Relaxed structures: I4/mcm SrS2(100) on Fm-3m Na2S(111)

3 cells of SrS2(100) on 8 of Na2S(111), with [001] along [1-21]; the film is strained by +3.9% and +0.0% in the plane and −1.4% along its normal. The learned potential PET-MAD placed the film on the substrate, for up to three pairs of terminations. DFT then relaxed up to 6 Å on each side of the interface, with the rest of the substrate held and the rest of the film rigid, and the same atoms of each slab alone.

The interface (80 Na, 112 S and 36 Sr atoms), relaxed in r2SCAN+rVV10:
228
Lattice="0 7.9313 0 -18.3165 0 0 0 0 50.4" pbc="T T F"
Na -16.022 1.322 7.561
Na -11.443 1.322 7.561
Na -6.864 1.322 7.561
Na -2.284 1.322 7.561
Na -18.311 5.288 7.561
Na -13.732 5.288 7.561
Na -9.153 5.288 7.561
Na -4.574 5.288 7.561
S -18.309 2.645 8.414
S -13.73 2.645 8.414
S -9.15 2.645 8.414
S -4.571 2.645 8.414
S -16.019 6.611 8.414
S -11.44 6.611 8.414
S -6.861 6.611 8.414
S -2.282 6.611 8.414
Na -18.305 0.006 9.39
Na -13.726 0.006 9.39
Na -9.147 0.006 9.39
Na -4.568 0.006 9.39
Na -16.016 3.972 9.39
Na -11.437 3.972 9.39
Na -6.858 3.972 9.39
Na -2.278 3.972 9.39
Na -13.743 2.64 11.243
Na -9.164 2.64 11.243
Na -4.585 2.64 11.243
Na -0.006 2.64 11.243
Na -16.033 6.606 11.243
Na -11.454 6.606 11.243
Na -6.875 6.606 11.243
Na -2.296 6.606 11.243
S -13.737 0 12.174
S -9.158 0 12.174
S -4.579 0 12.174
S 0 0 12.174
S -16.027 3.966 12.174
S -11.448 3.966 12.174
S -6.869 3.966 12.174
S -2.29 3.966 12.174
Na -16.027 1.322 13.109
Na -11.448 1.322 13.109
Na -6.869 1.322 13.109
Na -2.29 1.322 13.109
Na -13.737 5.287 13.109
Na -9.158 5.287 13.109
Na -4.579 5.287 13.109
Na 0 5.287 13.109
Na -13.737 0 14.979
Na -9.158 0 14.979
Na -4.579 0 14.979
Na 0 0 14.979
Na -16.027 3.966 14.979
Na -11.448 3.966 14.979
Na -6.869 3.966 14.979
Na -2.29 3.966 14.979
S -16.027 1.322 15.913
S -11.448 1.322 15.913
S -6.869 1.322 15.913
S -2.29 1.322 15.913
S -13.737 5.287 15.913
S -9.158 5.287 15.913
S -4.579 5.287 15.913
S 0 5.287 15.913
Na -13.737 2.644 16.848
Na -9.158 2.644 16.848
Na -4.579 2.644 16.848
Na 0 2.644 16.848
Na -16.027 6.609 16.848
Na -11.448 6.609 16.848
Na -6.869 6.609 16.848
Na -2.29 6.609 16.848
Na -16.027 1.322 18.717
Na -11.448 1.322 18.717
Na -6.869 1.322 18.717
Na -2.29 1.322 18.717
Na -13.737 5.287 18.717
Na -9.158 5.287 18.717
Na -4.579 5.287 18.717
Na 0 5.287 18.717
S -0.002 2.607 19.594
S -4.601 2.675 19.618
S -6.865 6.574 19.594
S -2.269 6.641 19.619
S -13.707 2.608 19.709
S -9.179 2.679 19.712
S -16.006 6.643 19.715
S -11.478 6.574 19.708
Na -4.615 0.024 20.465
Na -16.007 3.934 20.5
Na -2.253 3.988 20.461
Na -9.178 7.901 20.493
Na -6.884 3.962 20.592
Na -18.3 7.926 20.592
Na -13.656 0.01 20.702
Na -11.529 3.977 20.699
Na -0.03 2.561 22.374
Na -4.537 2.738 22.363
Na -6.838 6.531 22.371
Na -2.333 6.704 22.364
Na -9.295 2.649 22.488
Na -15.891 6.615 22.497
Na -13.714 2.566 22.735
Na -11.468 6.532 22.73
S -16.136 3.855 23.139
S -9.051 7.823 23.13
S -4.689 0.066 23.17
S -2.184 4.028 23.162
S -0.153 0.075 23.68
S -6.711 4.045 23.675
Na -6.95 1.352 23.835
Na -18.243 5.313 23.83
S -13.6 7.831 23.849
S -11.575 3.866 23.851
Na -2.569 1.398 24.11
Na -4.299 5.365 24.104
Na -16.036 1.265 24.468
Na -9.138 5.237 24.458
Na -10.646 1.265 24.721
Na -14.524 5.225 24.72
S -8.577 2.569 26.175
S -16.586 6.537 26.174
S -14.719 2.664 26.38
S -10.438 6.628 26.384
S -2.615 2.617 26.465
S -4.221 6.582 26.461
Sr -12.954 0.304 26.902
Sr -12.207 4.27 26.902
Sr -0.458 0.435 26.955
Sr -6.388 4.402 26.954
Sr -6.472 0.463 27.208
Sr -0.362 4.428 27.211
S -10.149 2.295 27.6
S -16.406 2.465 27.646
S -15.014 6.264 27.599
S -8.748 6.432 27.647
S -4.215 2.428 27.822
S -2.625 6.39 27.823
S -13.228 2.402 29.181
S -11.931 6.368 29.179
S -7.215 2.448 29.304
S -1.034 2.387 29.283
S -17.942 6.415 29.305
S -5.806 6.352 29.281
Sr -15.62 0.413 30.001
Sr -9.579 0.393 29.983
Sr -3.409 0.412 30.042
Sr -15.578 4.361 29.983
Sr -9.538 4.38 30
Sr -3.432 4.379 30.042
S -17.895 2.384 30.822
S -11.817 2.372 30.771
S -5.735 2.397 30.815
S -13.337 6.337 30.773
S -7.258 6.349 30.823
S -1.104 6.363 30.817
S -14.875 2.387 32.299
S -8.769 2.387 32.299
S -2.664 2.387 32.299
S -16.39 6.349 32.305
S -10.284 6.349 32.305
S -4.179 6.349 32.305
Sr -12.579 0.403 33.037
Sr -6.474 0.403 33.037
Sr -0.368 0.403 33.037
Sr -12.576 4.365 33.037
Sr -6.471 4.365 33.037
Sr -0.365 4.365 33.037
S -16.391 2.386 33.776
S -10.285 2.386 33.776
S -4.18 2.386 33.776
S -14.866 6.348 33.771
S -8.76 6.348 33.771
S -2.655 6.348 33.771
S -13.337 2.384 35.315
S -7.232 2.384 35.315
S -1.126 2.384 35.315
S -17.928 6.352 35.309
S -11.822 6.352 35.309
S -5.717 6.352 35.309
Sr -15.629 0.4 36.047
Sr -9.523 0.4 36.047
Sr -3.418 0.4 36.047
Sr -15.632 4.369 36.047
Sr -9.527 4.369 36.047
Sr -3.421 4.369 36.047
S -17.919 2.382 36.782
S -11.813 2.382 36.782
S -5.707 2.382 36.782
S -13.338 6.352 36.786
S -7.233 6.352 36.786
S -1.127 6.352 36.786
S -14.844 2.388 38.276
S -8.738 2.388 38.276
S -2.633 2.388 38.276
S -16.415 6.352 38.279
S -10.31 6.352 38.279
S -4.204 6.352 38.279
Sr -12.577 0.402 39.088
Sr -6.471 0.402 39.088
Sr -0.366 0.402 39.088
Sr -12.574 4.366 39.088
Sr -6.468 4.366 39.088
Sr -0.363 4.366 39.088
S -16.323 2.387 39.791
S -10.218 2.387 39.791
S -4.112 2.387 39.791
S -14.932 6.35 39.788
S -8.827 6.35 39.788
S -2.721 6.35 39.788
S -13.247 2.385 41.449
S -7.141 2.385 41.449
S -1.036 2.385 41.449
S -18.009 6.353 41.443
S -11.903 6.353 41.443
S -5.798 6.353 41.443
Sr -15.627 0.401 41.971
Sr -9.522 0.401 41.971
Sr -3.416 0.401 41.971
Sr -15.626 4.368 41.971
Sr -9.52 4.368 41.971
Sr -3.415 4.368 41.971
S -17.763 2.386 42.846
S -11.657 2.386 42.846
S -5.552 2.386 42.846
S -13.49 6.352 42.846
S -7.385 6.352 42.846
S -1.279 6.352 42.846

The strained slab of I4/mcm SrS2(100) alone (72 S and 36 Sr atoms), relaxed in r2SCAN+rVV10:
108
Lattice="0 7.9313 0 -18.3165 0 0 0 0 30.24" pbc="T T F"
S -14.707 2.384 6.823
S -8.602 2.384 6.823
S -2.496 2.384 6.823
S -16.553 6.349 6.827
S -10.448 6.349 6.827
S -4.343 6.349 6.827
Sr -12.578 0.401 7.703
Sr -6.472 0.401 7.703
Sr -0.367 0.401 7.703
Sr -12.577 4.365 7.703
Sr -6.472 4.365 7.703
Sr -0.366 4.365 7.703
S -16.314 2.383 8.215
S -10.209 2.383 8.215
S -4.104 2.383 8.215
S -14.944 6.349 8.216
S -8.838 6.349 8.216
S -2.733 6.349 8.216
S -13.267 2.383 9.867
S -7.162 2.383 9.867
S -1.056 2.383 9.867
S -17.996 6.349 9.865
S -11.891 6.349 9.865
S -5.785 6.349 9.865
Sr -15.632 0.399 10.568
Sr -9.526 0.399 10.568
Sr -3.421 0.399 10.568
Sr -15.631 4.367 10.568
Sr -9.525 4.367 10.568
Sr -3.42 4.367 10.568
S -17.899 2.383 11.384
S -11.794 2.383 11.384
S -5.689 2.383 11.384
S -13.36 6.348 11.387
S -7.254 6.348 11.387
S -1.149 6.348 11.387
S -14.875 2.384 12.878
S -8.77 2.384 12.878
S -2.664 2.384 12.878
S -16.39 6.347 12.884
S -10.285 6.347 12.884
S -4.179 6.347 12.884
Sr -12.579 0.401 13.616
Sr -6.474 0.401 13.616
Sr -0.368 0.401 13.616
Sr -12.576 4.363 13.616
Sr -6.471 4.363 13.616
Sr -0.365 4.363 13.616
S -16.391 2.384 14.354
S -10.286 2.384 14.354
S -4.18 2.384 14.354
S -14.866 6.345 14.35
S -8.761 6.345 14.35
S -2.655 6.345 14.35
S -13.338 2.381 15.894
S -7.232 2.381 15.894
S -1.127 2.381 15.894
S -17.928 6.35 15.888
S -11.822 6.35 15.888
S -5.717 6.35 15.888
Sr -15.629 0.397 16.626
Sr -9.524 0.397 16.626
Sr -3.418 0.397 16.626
Sr -15.632 4.367 16.626
Sr -9.527 4.367 16.626
Sr -3.421 4.367 16.626
S -17.919 2.38 17.361
S -11.813 2.38 17.361
S -5.708 2.38 17.361
S -13.338 6.349 17.365
S -7.233 6.349 17.365
S -1.127 6.349 17.365
S -14.844 2.386 18.855
S -8.739 2.386 18.855
S -2.633 2.386 18.855
S -16.416 6.35 18.858
S -10.31 6.35 18.858
S -4.205 6.35 18.858
Sr -12.577 0.4 19.667
Sr -6.472 0.4 19.667
Sr -0.366 0.4 19.667
Sr -12.574 4.364 19.667
Sr -6.469 4.364 19.667
Sr -0.363 4.364 19.667
S -16.323 2.385 20.37
S -10.218 2.385 20.37
S -4.112 2.385 20.37
S -14.933 6.348 20.367
S -8.827 6.348 20.367
S -2.722 6.348 20.367
S -13.247 2.383 22.028
S -7.142 2.383 22.028
S -1.036 2.383 22.028
S -18.009 6.35 22.022
S -11.903 6.35 22.022
S -5.798 6.35 22.022
Sr -15.628 0.399 22.55
Sr -9.522 0.399 22.55
Sr -3.417 0.399 22.55
Sr -15.626 4.366 22.549
Sr -9.521 4.366 22.549
Sr -3.415 4.366 22.549
S -17.763 2.383 23.425
S -11.658 2.383 23.425
S -5.552 2.383 23.425
S -13.491 6.35 23.425
S -7.385 6.35 23.425
S -1.28 6.35 23.425
